Relaxed structures: Pmmm KAuO2(010) on P-4m2 CdZnTe2(112) [zincblende (110)]

6 cells of KAuO2(010) on 2 of CdZnTe2(112), with [100] along [1-10]; the film is strained by +3.6% and +2.7% in the plane and −1.8% along its normal. The learned potential PET-MAD placed the film on the substrate, for up to three pairs of terminations. DFT then relaxed up to 6 Å on each side of the interface, with the rest of the substrate held and the rest of the film rigid, and the same atoms of each slab alone.

The interface (42 Au, 20 Cd, 42 K, 84 O, 40 Te and 20 Zn atoms), relaxed in r2SCAN+rVV10:
248
Lattice="6.2657 0 0 0 17.8853 0 0 0 60.48" pbc="T T F"
Te 1.535 8.486 7.255
Te 1.535 17.429 7.255
Te 1.324 4.248 7.419
Te 1.324 13.191 7.419
Cd 2.679 1.925 8.069
Zn 2.688 6.335 8.108
Cd 2.679 10.868 8.069
Zn 2.688 15.277 8.108
Zn 0.023 4.149 9.7
Te 4.729 6.304 9.7
Cd 0.087 8.62 9.661
Zn 0.023 13.092 9.7
Te 4.729 15.247 9.7
Cd 0.087 17.563 9.661
Te 4.747 1.997 9.897
Te 4.747 10.94 9.897
Te 1.564 4.096 11.884
Te 1.564 13.039 11.884
Zn 3.133 1.951 11.998
Cd 3.133 6.422 11.998
Zn 3.133 10.894 11.998
Cd 3.133 15.365 11.998
Te 1.566 8.753 12.091
Te 1.566 17.695 12.091
Te 4.699 1.897 14.141
Te 4.699 10.84 14.141
Cd 0 4.228 14.233
Zn 0 8.699 14.233
Cd 0 13.17 14.233
Zn 0 17.642 14.233
Te 4.699 6.558 14.326
Te 4.699 15.5 14.326
Te 1.566 8.645 16.376
Te 1.566 17.588 16.376
Cd 3.133 2.033 16.469
Zn 3.133 6.504 16.469
Cd 3.133 10.975 16.469
Zn 3.133 15.447 16.469
Te 1.566 4.362 16.561
Te 1.566 13.305 16.561
Te 4.699 6.45 18.611
Te 4.699 15.393 18.611
Zn 0 4.309 18.704
Cd 0 8.78 18.704
Zn 0 13.251 18.704
Cd 0 17.723 18.704
Te 4.699 2.167 18.797
Te 4.699 11.11 18.797
Te 1.566 4.255 20.847
Te 1.566 13.198 20.847
Zn 3.133 2.114 20.939
Cd 3.133 6.585 20.939
Zn 3.133 11.056 20.939
Cd 3.133 15.528 20.939
Te 1.566 8.915 21.032
Te 1.566 17.858 21.032
Te 4.672 2.051 23.089
Cd 6.196 4.408 23.111
Te 4.665 10.992 23.118
Zn 6.256 17.798 23.144
Zn 0.038 8.895 23.244
Cd 0.004 13.298 23.174
Te 4.678 6.769 23.275
Te 4.707 15.647 23.27
Te 1.578 17.737 25.286
Cd 3.116 2.212 25.447
Te 1.563 4.562 25.406
Zn 3.102 6.801 25.424
Te 1.435 8.838 25.546
Te 1.655 13.419 25.464
Zn 3.182 15.594 25.458
Cd 3.248 11.005 25.563
Zn 5.697 4.454 26.846
Cd 5.68 0.025 27
Zn 5.881 13.48 27.035
Te 4.395 6.504 27.669
Te 4.498 15.539 27.738
Te 4.57 2.372 27.835
Cd 5.958 8.808 27.941
Te 4.746 11.352 27.897
K 1.79 11.137 29.543
K 1.802 4.841 29.586
K 1.791 16.885 29.648
O 0.101 9.095 30.232
O 3.231 9.206 30.731
Au 1.67 7.917 30.823
Au 4.786 7.902 30.824
O 0.115 6.624 30.934
O 0.191 0.687 31.06
O 3.306 0.688 31.119
Au 4.883 1.983 31.138
O 0.194 3.278 31.131
O 0.161 12.63 31.082
Au 4.848 13.925 31.117
O 0.158 15.217 31.072
Au 1.748 1.979 31.155
O 3.303 3.277 31.191
O 3.272 12.637 31.175
Au 1.715 13.931 31.159
O 3.274 15.217 31.171
O 3.215 6.71 31.273
K 4.863 10.893 32.47
K 4.881 4.976 32.596
K 4.88 16.905 32.602
K 1.737 4.963 32.881
K 1.766 11.023 32.876
K 1.744 16.912 32.9
O 0.164 9.279 34.311
Au 1.734 7.979 34.422
Au 4.864 7.977 34.422
O 3.301 9.282 34.386
O 0.165 0.708 34.504
O 3.298 0.708 34.518
Au 1.732 2.012 34.52
Au 4.864 2.012 34.512
O 0.164 3.317 34.519
O 3.299 3.317 34.533
O 0.166 6.679 34.455
O 3.299 6.683 34.528
O 0.171 12.613 34.498
O 3.303 12.614 34.522
Au 1.737 13.922 34.519
Au 4.87 13.918 34.508
O 0.169 15.224 34.509
O 3.305 15.222 34.532
K 1.732 4.99 36.196
K 4.865 4.99 36.196
K 1.732 10.952 36.196
K 4.865 10.952 36.196
K 1.732 16.913 36.196
K 4.865 16.913 36.196
O 0.167 0.695 37.925
O 3.3 0.695 37.925
Au 1.734 2.009 37.923
Au 4.867 2.009 37.923
O 0.167 3.324 37.923
O 3.3 3.324 37.923
O 0.167 6.657 37.925
O 3.3 6.657 37.925
Au 1.734 7.971 37.923
Au 4.867 7.971 37.923
O 0.167 9.285 37.923
O 3.3 9.285 37.923
O 0.167 12.619 37.925
O 3.3 12.619 37.925
Au 1.734 13.933 37.923
Au 4.867 13.933 37.923
O 0.167 15.247 37.923
O 3.3 15.247 37.923
K 1.732 4.99 39.651
K 4.865 4.99 39.651
K 1.732 10.952 39.651
K 4.865 10.952 39.651
K 1.732 16.913 39.651
K 4.865 16.913 39.651
O 0.167 0.695 41.38
O 3.3 0.695 41.38
Au 1.734 2.009 41.378
Au 4.867 2.009 41.378
O 0.167 3.324 41.378
O 3.3 3.324 41.378
O 0.167 6.657 41.38
O 3.3 6.657 41.38
Au 1.734 7.971 41.378
Au 4.867 7.971 41.378
O 0.167 9.285 41.378
O 3.3 9.285 41.378
O 0.167 12.619 41.38
O 3.3 12.619 41.38
Au 1.734 13.933 41.378
Au 4.867 13.933 41.378
O 0.167 15.247 41.378
O 3.3 15.247 41.378
K 1.732 4.99 43.106
K 4.865 4.99 43.106
K 1.732 10.952 43.106
K 4.865 10.952 43.106
K 1.732 16.913 43.106
K 4.865 16.913 43.106
O 0.167 0.695 44.834
O 3.3 0.695 44.834
Au 1.734 2.009 44.833
Au 4.867 2.009 44.833
O 0.167 3.324 44.833
O 3.3 3.324 44.833
O 0.167 6.657 44.834
O 3.3 6.657 44.834
Au 1.734 7.971 44.833
Au 4.867 7.971 44.833
O 0.167 9.285 44.833
O 3.3 9.285 44.833
O 0.167 12.619 44.834
O 3.3 12.619 44.834
Au 1.734 13.933 44.833
Au 4.867 13.933 44.833
O 0.167 15.247 44.833
O 3.3 15.247 44.833
K 1.732 4.99 46.561
K 4.865 4.99 46.561
K 1.732 10.952 46.561
K 4.865 10.952 46.561
K 1.732 16.913 46.561
K 4.865 16.913 46.561
O 0.171 0.707 48.283
O 3.303 0.706 48.283
Au 1.737 2.011 48.276
Au 4.87 2.011 48.276
O 0.169 3.315 48.28
O 3.301 3.315 48.279
O 0.171 6.668 48.283
O 3.303 6.668 48.283
Au 1.737 7.973 48.276
Au 4.87 7.973 48.276
O 0.169 9.277 48.28
O 3.301 9.277 48.279
O 0.171 12.63 48.283
O 3.303 12.63 48.283
Au 1.737 13.934 48.276
Au 4.87 13.935 48.276
O 0.169 15.239 48.28
O 3.301 15.239 48.279
K 4.872 4.992 49.901
K 4.872 10.953 49.901
K 4.872 16.915 49.901
K 1.739 4.991 50.203
K 1.739 10.953 50.203
K 1.739 16.915 50.203
Au 4.876 2.009 51.699
O 3.317 3.301 51.748
Au 4.876 7.971 51.699
O 3.317 9.263 51.748
Au 4.876 13.933 51.699
O 3.317 15.225 51.748
O 0.167 0.717 51.761
O 3.318 0.717 51.757
Au 1.743 2.01 51.757
O 0.165 3.303 51.752
O 0.167 6.679 51.761
O 3.318 6.679 51.757
Au 1.743 7.972 51.757
O 0.165 9.265 51.752
O 0.167 12.641 51.761
O 3.318 12.64 51.757
Au 1.743 13.934 51.757
O 0.165 15.227 51.752
K 4.879 4.988 53.191
K 4.879 10.949 53.191
K 4.879 16.911 53.191

The strained slab of Pmmm KAuO2(010) alone (42 Au, 42 K and 84 O atoms), relaxed in r2SCAN+rVV10:
168
Lattice="6.2657 0 0 0 17.8853 0 0 0 38.4" pbc="T T F"
K 1.728 4.996 7.457
K 1.729 10.957 7.456
K 1.731 16.919 7.455
O 0.169 0.723 8.831
O 3.289 0.723 8.831
Au 4.862 2.015 8.836
O 0.169 3.307 8.833
O 3.288 3.307 8.833
O 0.166 6.685 8.831
O 3.286 6.685 8.832
Au 4.858 7.977 8.837
O 0.167 9.269 8.834
O 3.285 9.27 8.835
O 0.171 12.647 8.832
O 3.291 12.646 8.83
Au 4.863 13.939 8.836
O 0.171 15.23 8.833
O 3.29 15.231 8.831
Au 1.729 2.015 8.87
Au 1.726 7.977 8.872
Au 1.731 13.939 8.87
K 4.862 4.996 10.381
K 4.861 10.959 10.383
K 4.863 16.919 10.382
K 1.73 4.995 10.7
K 1.728 10.956 10.699
K 1.73 16.919 10.698
O 0.165 0.71 12.293
O 3.299 0.709 12.293
Au 1.732 2.014 12.298
Au 4.864 2.014 12.292
O 0.164 3.318 12.294
O 3.299 3.318 12.294
O 0.166 6.671 12.294
O 3.301 6.672 12.293
Au 1.733 7.976 12.299
Au 4.867 7.976 12.292
O 0.166 9.28 12.294
O 3.3 9.28 12.294
O 0.162 12.633 12.293
O 3.296 12.633 12.293
Au 1.729 13.938 12.298
Au 4.862 13.938 12.292
O 0.162 15.242 12.293
O 3.296 15.242 12.293
K 1.729 4.994 14.018
K 4.862 4.994 14.018
K 1.729 10.955 14.018
K 4.862 10.955 14.018
K 1.729 16.917 14.018
K 4.862 16.917 14.018
O 0.164 0.699 15.747
O 3.297 0.699 15.747
Au 1.731 2.013 15.746
Au 4.864 2.013 15.746
O 0.164 3.327 15.745
O 3.297 3.327 15.745
O 0.164 6.66 15.747
O 3.297 6.66 15.747
Au 1.731 7.974 15.746
Au 4.864 7.974 15.746
O 0.164 9.289 15.745
O 3.297 9.289 15.745
O 0.164 12.622 15.747
O 3.297 12.622 15.747
Au 1.731 13.936 15.746
Au 4.864 13.936 15.746
O 0.164 15.251 15.745
O 3.297 15.251 15.745
K 1.729 4.994 17.473
K 4.862 4.994 17.473
K 1.729 10.955 17.473
K 4.862 10.955 17.473
K 1.729 16.917 17.473
K 4.862 16.917 17.473
O 0.164 0.699 19.202
O 3.297 0.699 19.202
Au 1.731 2.013 19.201
Au 4.864 2.013 19.201
O 0.164 3.327 19.2
O 3.297 3.327 19.2
O 0.164 6.66 19.202
O 3.297 6.66 19.202
Au 1.731 7.974 19.201
Au 4.864 7.974 19.201
O 0.164 9.289 19.2
O 3.297 9.289 19.2
O 0.164 12.622 19.202
O 3.297 12.622 19.202
Au 1.731 13.936 19.201
Au 4.864 13.936 19.201
O 0.164 15.251 19.2
O 3.297 15.251 19.2
K 1.729 4.994 20.928
K 4.862 4.994 20.928
K 1.729 10.955 20.928
K 4.862 10.955 20.928
K 1.729 16.917 20.928
K 4.862 16.917 20.928
O 0.164 0.699 22.657
O 3.297 0.699 22.657
Au 1.731 2.013 22.655
Au 4.864 2.013 22.655
O 0.164 3.327 22.655
O 3.297 3.327 22.655
O 0.164 6.66 22.657
O 3.297 6.66 22.657
Au 1.731 7.974 22.655
Au 4.864 7.974 22.655
O 0.164 9.289 22.655
O 3.297 9.289 22.655
O 0.164 12.622 22.657
O 3.297 12.622 22.657
Au 1.731 13.936 22.655
Au 4.864 13.936 22.655
O 0.164 15.251 22.655
O 3.297 15.251 22.655
K 1.729 4.994 24.383
K 4.862 4.994 24.383
K 1.729 10.955 24.383
K 4.862 10.955 24.383
K 1.729 16.917 24.383
K 4.862 16.917 24.383
O 0.168 0.71 26.105
O 3.3 0.71 26.105
Au 1.734 2.014 26.098
Au 4.867 2.015 26.098
O 0.166 3.319 26.102
O 3.298 3.319 26.101
O 0.168 6.672 26.105
O 3.3 6.672 26.105
Au 1.734 7.976 26.098
Au 4.867 7.976 26.098
O 0.166 9.281 26.102
O 3.298 9.281 26.101
O 0.168 12.634 26.105
O 3.3 12.634 26.105
Au 1.734 13.938 26.098
Au 4.867 13.938 26.098
O 0.166 15.242 26.102
O 3.298 15.243 26.101
K 4.869 4.995 27.723
K 4.869 10.957 27.723
K 4.869 16.919 27.723
K 1.736 4.995 28.025
K 1.736 10.956 28.025
K 1.736 16.918 28.025
Au 4.873 2.013 29.521
Au 4.873 7.975 29.521
Au 4.873 13.937 29.521
O 0.164 0.721 29.584
O 3.315 0.72 29.58
Au 1.74 2.014 29.579
O 0.162 3.307 29.574
O 3.314 3.305 29.571
O 0.164 6.683 29.584
O 3.315 6.682 29.58
Au 1.74 7.975 29.579
O 0.162 9.268 29.574
O 3.314 9.267 29.571
O 0.164 12.645 29.584
O 3.315 12.644 29.58
Au 1.74 13.937 29.579
O 0.162 15.23 29.574
O 3.314 15.229 29.571
K 4.876 4.991 31.013
K 4.876 10.953 31.013
K 4.876 16.915 31.013
